Relaxed structures from a DFT study of these cases:
- a 2-atom Ni cluster on bare β-Mo2N(001)
- a single Ni adatom on bare β-Mo2N(001)
- a 3-atom Ni cluster on bare β-Mo2N(001)
- a 4-atom Ni cluster on bare β-Mo2N(001)
- a 5-atom Ni cluster on bare β-Mo2N(001)
- a 6-atom Ni cluster on bare β-Mo2N(001)

They can include metastable forms and reference structures, such as a clean host or a free molecule. Learned potentials proposed many of the starting structures, and made any amorphous part.

A slab (Mo64N32Ni6), relaxed in PBEsol with the first 48 atoms held:
102
Lattice="12.0144 0 0 0 12.0144 0 0 0 24.9" pbc="T T F"
Mo 3.004 0 2
Mo 9.011 0 2
Mo 0 3.004 2
Mo 6.007 3.004 2
Mo 3.004 6.007 2
Mo 9.011 6.007 2
Mo 0 9.011 2
Mo 6.007 9.011 2
N 4.505 1.502 2.11
N 10.513 1.502 2.11
N 1.502 4.505 2.11
N 7.509 4.505 2.11
N 4.505 7.509 2.11
N 10.513 7.509 2.11
N 1.502 10.513 2.11
N 7.509 10.513 2.11
Mo 0 0 2.221
Mo 6.007 0 2.221
Mo 3.004 3.004 2.221
Mo 9.011 3.004 2.221
Mo 0 6.007 2.221
Mo 6.007 6.007 2.221
Mo 3.004 9.011 2.221
Mo 9.011 9.011 2.221
Mo 1.502 1.502 3.975
Mo 7.509 1.502 3.975
Mo 4.505 4.505 3.975
Mo 10.513 4.505 3.975
Mo 1.502 7.509 3.975
Mo 7.509 7.509 3.975
Mo 4.505 10.513 3.975
Mo 10.513 10.513 3.975
N 3.004 0 4.085
N 9.011 0 4.085
N 0 3.004 4.085
N 6.007 3.004 4.085
N 3.004 6.007 4.085
N 9.011 6.007 4.085
N 0 9.011 4.085
N 6.007 9.011 4.085
Mo 4.505 1.502 4.196
Mo 10.513 1.502 4.196
Mo 1.502 4.505 4.196
Mo 7.509 4.505 4.196
Mo 4.505 7.509 4.196
Mo 10.513 7.509 4.196
Mo 1.502 10.513 4.196
Mo 7.509 10.513 4.196
N 7.522 1.496 6.05
N 1.51 1.492 6.071
Mo 3.033 2.976 6.131
N 4.507 4.499 6.06
N 10.512 4.506 6.052
Mo 11.987 6.093 6.055
N 1.504 7.528 6.058
N 7.503 7.503 6.059
Mo 8.998 9.011 6.146
N 4.508 10.504 6.055
N 10.502 10.521 6.05
Mo 6.018 11.989 6.133
Mo 0.017 0.002 6.156
Mo 5.998 2.949 6.242
Mo 11.957 2.928 6.22
Mo 9.013 3.01 6.224
Mo 5.994 6.014 6.157
Mo 3.067 6.059 6.237
Mo 2.999 9.007 6.156
Mo 5.999 9.011 6.249
Mo 0.003 9.057 6.246
Mo 8.994 6 6.281
Mo 2.995 11.983 6.26
Mo 8.975 11.978 6.251
Mo 1.499 4.525 7.832
Mo 4.517 1.447 7.93
Mo 7.495 10.477 7.935
Mo 7.426 1.4 8.021
Mo 10.511 1.497 8.032
Mo 7.431 4.439 8.031
Mo 4.489 7.482 8.016
Mo 7.523 7.513 8.048
Mo 10.5 7.568 7.983
Mo 1.493 10.522 7.951
Mo 4.499 10.493 8.023
Mo 10.504 10.531 8.02
Mo 1.442 1.502 8.075
Mo 4.575 4.508 8.059
Mo 10.765 4.644 8.063
Mo 1.586 7.577 8.057
N 0.051 6.189 8.241
N 8.829 2.844 8.334
N 3.136 2.884 8.283
N 6.016 6.044 8.291
N 3.025 9.074 8.327
N 8.993 9.063 8.303
N 5.987 11.929 8.329
N 12.012 11.971 8.313
Ni 9.044 5.868 9.215
Ni 2.933 5.91 9.357
Ni 11.995 3.038 9.461
Ni 9.62 3.549 9.782
Ni 2.329 3.582 9.822
Ni 0.626 5.351 9.903

A slab (Mo64N32Ni6), relaxed in PBEsol with the first 48 atoms held:
102
Lattice="12.0144 0 0 0 12.0144 0 0 0 24.9" pbc="T T F"
Mo 3.004 0 2
Mo 9.011 0 2
Mo 0 3.004 2
Mo 6.007 3.004 2
Mo 3.004 6.007 2
Mo 9.011 6.007 2
Mo 0 9.011 2
Mo 6.007 9.011 2
N 4.505 1.502 2.11
N 10.513 1.502 2.11
N 1.502 4.505 2.11
N 7.509 4.505 2.11
N 4.505 7.509 2.11
N 10.513 7.509 2.11
N 1.502 10.513 2.11
N 7.509 10.513 2.11
Mo 0 0 2.221
Mo 6.007 0 2.221
Mo 3.004 3.004 2.221
Mo 9.011 3.004 2.221
Mo 0 6.007 2.221
Mo 6.007 6.007 2.221
Mo 3.004 9.011 2.221
Mo 9.011 9.011 2.221
Mo 1.502 1.502 3.975
Mo 7.509 1.502 3.975
Mo 4.505 4.505 3.975
Mo 10.513 4.505 3.975
Mo 1.502 7.509 3.975
Mo 7.509 7.509 3.975
Mo 4.505 10.513 3.975
Mo 10.513 10.513 3.975
N 3.004 0 4.085
N 9.011 0 4.085
N 0 3.004 4.085
N 6.007 3.004 4.085
N 3.004 6.007 4.085
N 9.011 6.007 4.085
N 0 9.011 4.085
N 6.007 9.011 4.085
Mo 4.505 1.502 4.196
Mo 10.513 1.502 4.196
Mo 1.502 4.505 4.196
Mo 7.509 4.505 4.196
Mo 4.505 7.509 4.196
Mo 10.513 7.509 4.196
Mo 1.502 10.513 4.196
Mo 7.509 10.513 4.196
Mo 9.05 2.973 5.899
N 1.494 7.516 6.049
N 4.495 10.522 6.049
N 1.509 1.502 6.066
N 7.503 1.499 6.059
N 4.502 4.528 6.077
N 10.507 4.514 6.071
N 7.484 7.518 6.071
Mo 2.985 9.029 6.125
N 10.512 10.506 6.066
Mo 0.032 11.984 6.138
Mo 6.004 0.008 6.166
Mo 0.051 3.04 6.216
Mo 3.011 3.013 6.167
Mo 5.942 2.961 6.225
Mo 5.98 6.038 6.194
Mo 12.005 6.015 6.163
Mo 9.001 9.006 6.169
Mo 8.966 11.964 6.215
Mo 3.004 6.036 6.257
Mo 9.047 6.074 6.256
Mo 0.01 9.033 6.257
Mo 5.971 9.016 6.257
Mo 2.979 12.002 6.257
N 9.01 2.955 7.908
Mo 7.538 4.405 7.875
Mo 1.498 10.516 7.947
Mo 4.521 1.549 8.024
Mo 10.519 1.471 7.99
Mo 1.486 4.463 8.001
Mo 1.501 7.527 8.016
Mo 10.482 7.524 8.027
Mo 4.444 7.566 7.955
Mo 4.482 10.517 8.017
Mo 7.553 10.553 8.004
Mo 7.439 1.381 8.087
Mo 1.416 1.558 8.053
Mo 4.516 4.47 8.076
Mo 10.692 4.551 8.101
Mo 7.53 7.541 8.072
Mo 10.455 10.605 8.052
N 2.98 2.994 8.298
N 0.069 6.074 8.316
N 2.967 9.047 8.327
N 9.021 9.045 8.302
N 5.935 11.949 8.318
N 0.054 11.962 8.282
N 5.843 6.178 8.368
Ni 8.986 5.832 9.256
Ni 6.209 3.052 9.424
Ni 9.072 0.366 9.56
Ni 11.644 2.916 9.561
Ni 8.922 3.228 9.723
Ni 6.695 5.387 9.803

A slab (Mo64N32Ni6, net moment 1 μB), relaxed in PBEsol with the first 48 atoms held:
102
Lattice="12.0144 0 0 0 12.0144 0 0 0 24.9" pbc="T T F"
Mo 3.004 0 2
Mo 9.011 0 2
Mo 0 3.004 2
Mo 6.007 3.004 2
Mo 3.004 6.007 2
Mo 9.011 6.007 2
Mo 0 9.011 2
Mo 6.007 9.011 2
N 4.505 1.502 2.11
N 10.513 1.502 2.11
N 1.502 4.505 2.11
N 7.509 4.505 2.11
N 4.505 7.509 2.11
N 10.513 7.509 2.11
N 1.502 10.513 2.11
N 7.509 10.513 2.11
Mo 0 0 2.221
Mo 6.007 0 2.221
Mo 3.004 3.004 2.221
Mo 9.011 3.004 2.221
Mo 0 6.007 2.221
Mo 6.007 6.007 2.221
Mo 3.004 9.011 2.221
Mo 9.011 9.011 2.221
Mo 1.502 1.502 3.975
Mo 7.509 1.502 3.975
Mo 4.505 4.505 3.975
Mo 10.513 4.505 3.975
Mo 1.502 7.509 3.975
Mo 7.509 7.509 3.975
Mo 4.505 10.513 3.975
Mo 10.513 10.513 3.975
N 3.004 0 4.085
N 9.011 0 4.085
N 0 3.004 4.085
N 6.007 3.004 4.085
N 3.004 6.007 4.085
N 9.011 6.007 4.085
N 0 9.011 4.085
N 6.007 9.011 4.085
Mo 4.505 1.502 4.196
Mo 10.513 1.502 4.196
Mo 1.502 4.505 4.196
Mo 7.509 4.505 4.196
Mo 4.505 7.509 4.196
Mo 10.513 7.509 4.196
Mo 1.502 10.513 4.196
Mo 7.509 10.513 4.196
N 1.488 1.517 6.049
N 7.511 1.504 6.068
Mo 2.98 3.034 6.139
N 4.506 4.521 6.053
N 10.513 4.492 6.052
Mo 0.011 6.006 6.127
N 1.515 7.503 6.053
N 7.523 7.501 6.065
N 4.501 10.514 6.07
N 10.516 10.506 6.054
Mo 5.985 12.011 6.114
Mo 12.011 12.001 6.146
Mo 2.963 0.014 6.247
Mo 9.014 2.986 6.235
Mo 6.015 6.015 6.162
Mo 0.039 9.009 6.246
Mo 3.016 9.011 6.162
Mo 5.952 8.953 6.245
Mo 9.059 8.956 6.151
Mo 9.059 0.062 6.277
Mo 0.018 3.04 6.252
Mo 6.005 3.038 6.255
Mo 3.007 6.012 6.261
Mo 9.032 5.986 6.253
Mo 7.562 10.419 7.794
Mo 4.407 1.574 7.91
Mo 1.51 4.53 7.932
Mo 10.551 7.493 7.942
Mo 1.514 10.53 7.947
Mo 1.473 1.516 8.018
Mo 10.535 1.537 8.022
Mo 4.496 4.51 8.025
Mo 7.522 4.497 7.979
Mo 10.566 4.563 8.028
Mo 1.513 7.528 8.024
Mo 4.531 7.53 8.022
Mo 7.303 1.467 8.084
Mo 7.496 7.459 8.063
Mo 4.439 10.493 8.069
Mo 10.566 10.488 8.052
N 5.769 0.129 8.277
N 2.943 3.054 8.323
N 0.054 6.025 8.311
N 5.984 5.967 8.306
N 2.957 9 8.323
N 0.044 12.012 8.289
N 9.094 3.173 8.4
N 9.116 8.887 8.385
Ni 9.025 11.982 9.201
Ni 6.089 9.106 9.331
Ni 6.559 11.438 9.794
Ni 8.684 2.161 9.886
Ni 8.387 9.791 9.918
Ni 8.123 0.239 11.2

A slab (Mo64N32Ni6, net moment 0.1 μB), relaxed in r2SCAN+rVV10 with the first 48 atoms held:
102
Lattice="12.0144 0 0 0 12.0144 0 0 0 24.9" pbc="T T F"
Mo 3.004 0 2
Mo 9.011 0 2
Mo 0 3.004 2
Mo 6.007 3.004 2
Mo 3.004 6.007 2
Mo 9.011 6.007 2
Mo 0 9.011 2
Mo 6.007 9.011 2
N 4.505 1.502 2.11
N 10.513 1.502 2.11
N 1.502 4.505 2.11
N 7.509 4.505 2.11
N 4.505 7.509 2.11
N 10.513 7.509 2.11
N 1.502 10.513 2.11
N 7.509 10.513 2.11
Mo 0 0 2.221
Mo 6.007 0 2.221
Mo 3.004 3.004 2.221
Mo 9.011 3.004 2.221
Mo 0 6.007 2.221
Mo 6.007 6.007 2.221
Mo 3.004 9.011 2.221
Mo 9.011 9.011 2.221
Mo 1.502 1.502 3.975
Mo 7.509 1.502 3.975
Mo 4.505 4.505 3.975
Mo 10.513 4.505 3.975
Mo 1.502 7.509 3.975
Mo 7.509 7.509 3.975
Mo 4.505 10.513 3.975
Mo 10.513 10.513 3.975
N 3.004 0 4.085
N 9.011 0 4.085
N 0 3.004 4.085
N 6.007 3.004 4.085
N 3.004 6.007 4.085
N 9.011 6.007 4.085
N 0 9.011 4.085
N 6.007 9.011 4.085
Mo 4.505 1.502 4.196
Mo 10.513 1.502 4.196
Mo 1.502 4.505 4.196
Mo 7.509 4.505 4.196
Mo 4.505 7.509 4.196
Mo 10.513 7.509 4.196
Mo 1.502 10.513 4.196
Mo 7.509 10.513 4.196
N 1.51 1.489 6.083
N 7.529 1.499 6.063
Mo 3.036 2.975 6.121
N 4.506 4.496 6.073
N 10.51 4.503 6.069
Mo 11.987 6.087 6.063
N 1.502 7.522 6.075
N 7.5 7.498 6.074
N 4.509 10.502 6.072
N 10.501 10.518 6.065
Mo 6.023 11.992 6.148
Mo 0.022 0 6.172
Mo 11.95 2.923 6.246
Mo 9.019 3.014 6.248
Mo 5.986 6.017 6.175
Mo 2.996 9.006 6.177
Mo 8.994 9.015 6.162
Mo 5.989 2.935 6.271
Mo 8.997 6.004 6.32
Mo 3.071 6.065 6.275
Mo 5.997 9.012 6.282
Mo 0 9.057 6.275
Mo 2.994 11.981 6.288
Mo 8.963 11.968 6.28
Mo 4.506 1.458 7.944
Mo 1.51 4.502 7.878
Mo 7.413 1.393 8.049
Mo 10.509 1.506 8.049
Mo 4.49 7.487 8.035
Mo 10.495 7.567 8.006
Mo 1.488 10.521 7.97
Mo 7.494 10.479 7.956
Mo 10.501 10.533 8.048
Mo 1.421 1.504 8.102
Mo 7.44 4.434 8.05
Mo 4.616 4.514 8.089
Mo 10.794 4.627 8.097
Mo 7.532 7.51 8.075
Mo 1.595 7.59 8.089
Mo 4.495 10.497 8.053
N 3.117 2.899 8.281
N 6.028 6.059 8.337
N 0.05 6.205 8.27
N 8.991 9.07 8.349
N 8.818 2.838 8.383
N 3.031 9.082 8.379
N 5.976 11.929 8.376
N 12.007 11.97 8.356
Ni 9.053 5.856 9.233
Ni 2.954 5.913 9.365
Ni 12.006 3.046 9.532
Ni 9.629 3.556 9.818
Ni 2.355 3.599 9.869
Ni 0.669 5.371 9.932

A slab (Mo64N32Ni6), relaxed in RPBE with the first 48 atoms held:
102
Lattice="12.0144 0 0 0 12.0144 0 0 0 24.9" pbc="T T F"
Mo 3.004 0 2
Mo 9.011 0 2
Mo 0 3.004 2
Mo 6.007 3.004 2
Mo 3.004 6.007 2
Mo 9.011 6.007 2
Mo 0 9.011 2
Mo 6.007 9.011 2
N 4.505 1.502 2.11
N 10.513 1.502 2.11
N 1.502 4.505 2.11
N 7.509 4.505 2.11
N 4.505 7.509 2.11
N 10.513 7.509 2.11
N 1.502 10.513 2.11
N 7.509 10.513 2.11
Mo 0 0 2.221
Mo 6.007 0 2.221
Mo 3.004 3.004 2.221
Mo 9.011 3.004 2.221
Mo 0 6.007 2.221
Mo 6.007 6.007 2.221
Mo 3.004 9.011 2.221
Mo 9.011 9.011 2.221
Mo 1.502 1.502 3.975
Mo 7.509 1.502 3.975
Mo 4.505 4.505 3.975
Mo 10.513 4.505 3.975
Mo 1.502 7.509 3.975
Mo 7.509 7.509 3.975
Mo 4.505 10.513 3.975
Mo 10.513 10.513 3.975
N 3.004 0 4.085
N 9.011 0 4.085
N 0 3.004 4.085
N 6.007 3.004 4.085
N 3.004 6.007 4.085
N 9.011 6.007 4.085
N 0 9.011 4.085
N 6.007 9.011 4.085
Mo 4.505 1.502 4.196
Mo 10.513 1.502 4.196
Mo 1.502 4.505 4.196
Mo 7.509 4.505 4.196
Mo 4.505 7.509 4.196
Mo 10.513 7.509 4.196
Mo 1.502 10.513 4.196
Mo 7.509 10.513 4.196
N 1.511 1.498 6.132
N 7.523 1.502 6.113
N 4.505 4.498 6.129
N 10.511 4.503 6.123
Mo 11.995 6.059 6.148
N 1.504 7.517 6.122
N 7.504 7.501 6.134
N 4.506 10.505 6.118
N 10.505 10.52 6.114
Mo 0.015 0.009 6.244
Mo 3.018 2.991 6.232
Mo 5.996 6.006 6.245
Mo 2.996 8.999 6.243
Mo 8.997 9.008 6.238
Mo 6.016 11.999 6.215
Mo 11.974 2.949 6.305
Mo 5.999 2.961 6.329
Mo 9.018 3.015 6.3
Mo 3.048 6.042 6.317
Mo 9 6.003 6.335
Mo 6.01 9.019 6.331
Mo 0.005 9.052 6.325
Mo 3.001 11.989 6.344
Mo 8.98 11.984 6.331
Mo 4.514 1.462 8.05
Mo 1.495 4.515 8.044
Mo 7.446 1.434 8.12
Mo 10.521 1.521 8.143
Mo 7.5 4.492 8.141
Mo 4.482 7.476 8.125
Mo 10.477 7.534 8.099
Mo 1.493 10.513 8.061
Mo 4.509 10.498 8.121
Mo 7.494 10.486 8.052
Mo 10.51 10.521 8.119
Mo 1.441 1.51 8.18
Mo 4.551 4.531 8.167
Mo 10.642 4.616 8.203
Mo 7.548 7.486 8.164
Mo 1.579 7.551 8.164
N 6.02 6.038 8.435
N 0.017 6.139 8.368
N 3.118 2.901 8.461
N 8.877 2.878 8.5
N 3.023 9.07 8.47
N 8.99 9.069 8.456
N 5.997 11.954 8.48
N 12.012 11.967 8.456
Ni 2.929 5.944 9.634
Ni 9.074 5.92 9.639
Ni 11.986 3.014 9.704
Ni 9.602 3.527 10.074
Ni 2.333 3.575 10.088
Ni 0.537 5.375 10.132

A slab (Mo64N32Ni6, net moment 5.6 μB), relaxed in r2SCAN+rVV10 with the first 48 atoms held:
102
Lattice="12.0144 0 0 0 12.0144 0 0 0 24.9" pbc="T T F"
Mo 3.004 0 2
Mo 9.011 0 2
Mo 0 3.004 2
Mo 6.007 3.004 2
Mo 3.004 6.007 2
Mo 9.011 6.007 2
Mo 0 9.011 2
Mo 6.007 9.011 2
N 4.505 1.502 2.11
N 10.513 1.502 2.11
N 1.502 4.505 2.11
N 7.509 4.505 2.11
N 4.505 7.509 2.11
N 10.513 7.509 2.11
N 1.502 10.513 2.11
N 7.509 10.513 2.11
Mo 0 0 2.221
Mo 6.007 0 2.221
Mo 3.004 3.004 2.221
Mo 9.011 3.004 2.221
Mo 0 6.007 2.221
Mo 6.007 6.007 2.221
Mo 3.004 9.011 2.221
Mo 9.011 9.011 2.221
Mo 1.502 1.502 3.975
Mo 7.509 1.502 3.975
Mo 4.505 4.505 3.975
Mo 10.513 4.505 3.975
Mo 1.502 7.509 3.975
Mo 7.509 7.509 3.975
Mo 4.505 10.513 3.975
Mo 10.513 10.513 3.975
N 3.004 0 4.085
N 9.011 0 4.085
N 0 3.004 4.085
N 6.007 3.004 4.085
N 3.004 6.007 4.085
N 9.011 6.007 4.085
N 0 9.011 4.085
N 6.007 9.011 4.085
Mo 4.505 1.502 4.196
Mo 10.513 1.502 4.196
Mo 1.502 4.505 4.196
Mo 7.509 4.505 4.196
Mo 4.505 7.509 4.196
Mo 10.513 7.509 4.196
Mo 1.502 10.513 4.196
Mo 7.509 10.513 4.196
Mo 5.985 0.007 6.116
N 1.487 1.517 6.065
N 7.515 1.509 6.076
N 4.506 4.52 6.066
N 10.51 4.491 6.062
Mo 0.013 5.997 6.143
N 1.513 7.503 6.069
N 7.519 7.51 6.08
N 4.502 10.517 6.085
N 10.509 10.509 6.073
Mo 2.986 3.028 6.156
Mo 9.019 2.989 6.236
Mo 6.013 6.019 6.173
Mo 3.015 9.013 6.181
Mo 9.042 8.971 6.172
Mo 12.012 11.995 6.163
Mo 2.961 0.01 6.279
Mo 9.062 0.066 6.303
Mo 0.027 3.045 6.283
Mo 6.004 3.029 6.287
Mo 3.001 6 6.294
Mo 9.039 5.998 6.281
Mo 5.941 8.945 6.275
Mo 0.034 9.008 6.281
Mo 7.531 10.452 7.839
Mo 4.432 1.548 7.934
Mo 1.479 1.509 8.048
Mo 10.515 1.524 8.047
Mo 1.516 4.519 7.957
Mo 7.527 4.505 7.99
Mo 4.536 7.526 8.044
Mo 10.552 7.495 7.958
Mo 1.516 10.526 7.967
Mo 7.322 1.474 8.114
Mo 4.5 4.49 8.054
Mo 10.564 4.572 8.052
Mo 7.485 7.447 8.095
Mo 1.511 7.525 8.054
Mo 4.438 10.469 8.098
Mo 10.559 10.537 8.086
N 0.048 0.002 8.336
N 5.814 0.091 8.314
N 5.977 5.955 8.342
N 2.955 3.032 8.366
N 9.089 3.163 8.416
N 0.061 6.019 8.36
N 9.119 8.88 8.401
N 2.953 8.992 8.37
Ni 9.001 11.976 9.312
Ni 6.092 9.097 9.386
Ni 8.659 2.18 9.942
Ni 8.389 9.747 9.933
Ni 6.573 11.41 9.885
Ni 8.105 0.315 11.301

A slab (Mo64N32Ni6, net moment 1.5 μB), relaxed in RPBE with the first 48 atoms held:
102
Lattice="12.0144 0 0 0 12.0144 0 0 0 24.9" pbc="T T F"
Mo 3.004 0 2
Mo 9.011 0 2
Mo 0 3.004 2
Mo 6.007 3.004 2
Mo 3.004 6.007 2
Mo 9.011 6.007 2
Mo 0 9.011 2
Mo 6.007 9.011 2
N 4.505 1.502 2.11
N 10.513 1.502 2.11
N 1.502 4.505 2.11
N 7.509 4.505 2.11
N 4.505 7.509 2.11
N 10.513 7.509 2.11
N 1.502 10.513 2.11
N 7.509 10.513 2.11
Mo 0 0 2.221
Mo 6.007 0 2.221
Mo 3.004 3.004 2.221
Mo 9.011 3.004 2.221
Mo 0 6.007 2.221
Mo 6.007 6.007 2.221
Mo 3.004 9.011 2.221
Mo 9.011 9.011 2.221
Mo 1.502 1.502 3.975
Mo 7.509 1.502 3.975
Mo 4.505 4.505 3.975
Mo 10.513 4.505 3.975
Mo 1.502 7.509 3.975
Mo 7.509 7.509 3.975
Mo 4.505 10.513 3.975
Mo 10.513 10.513 3.975
N 3.004 0 4.085
N 9.011 0 4.085
N 0 3.004 4.085
N 6.007 3.004 4.085
N 3.004 6.007 4.085
N 9.011 6.007 4.085
N 0 9.011 4.085
N 6.007 9.011 4.085
Mo 4.505 1.502 4.196
Mo 10.513 1.502 4.196
Mo 1.502 4.505 4.196
Mo 7.509 4.505 4.196
Mo 4.505 7.509 4.196
Mo 10.513 7.509 4.196
Mo 1.502 10.513 4.196
Mo 7.509 10.513 4.196
N 1.49 1.51 6.117
N 7.514 1.506 6.123
N 4.508 4.514 6.12
N 10.511 4.493 6.115
N 1.513 7.504 6.12
N 7.517 7.511 6.137
N 4.503 10.514 6.135
N 10.507 10.508 6.127
Mo 5.989 0.006 6.183
Mo 2.995 3.015 6.236
Mo 0.012 5.999 6.217
Mo 9.03 8.988 6.243
Mo 12.002 11.998 6.24
Mo 2.976 0.012 6.34
Mo 9.045 0.044 6.337
Mo 0.021 3.031 6.334
Mo 6.007 3.023 6.349
Mo 9.018 2.986 6.3
Mo 2.999 5.997 6.34
Mo 6.019 6.019 6.25
Mo 9.027 5.992 6.341
Mo 0.026 9.005 6.338
Mo 3.017 9.015 6.251
Mo 5.967 8.969 6.322
Mo 4.46 1.532 8.043
Mo 1.514 4.517 8.049
Mo 7.517 10.478 8.018
Mo 1.486 1.516 8.122
Mo 10.492 1.5 8.141
Mo 4.493 4.502 8.128
Mo 7.518 4.498 8.088
Mo 10.556 4.553 8.128
Mo 1.509 7.517 8.126
Mo 4.542 7.535 8.135
Mo 10.541 7.497 8.055
Mo 1.506 10.521 8.061
Mo 7.415 1.45 8.193
Mo 7.471 7.483 8.178
Mo 4.472 10.463 8.177
Mo 10.521 10.53 8.174
N 0.044 0.003 8.438
N 5.875 0.064 8.411
N 2.971 3.026 8.478
N 9.075 3.147 8.542
N 0.047 6.012 8.47
N 5.985 5.959 8.454
N 9.101 8.898 8.521
N 2.954 8.998 8.469
Ni 6.055 9.086 9.634
Ni 9.05 11.99 9.621
Ni 8.611 2.25 10.145
Ni 8.407 9.712 10.138
Ni 6.58 11.49 10.104
Ni 8.054 0.449 11.622
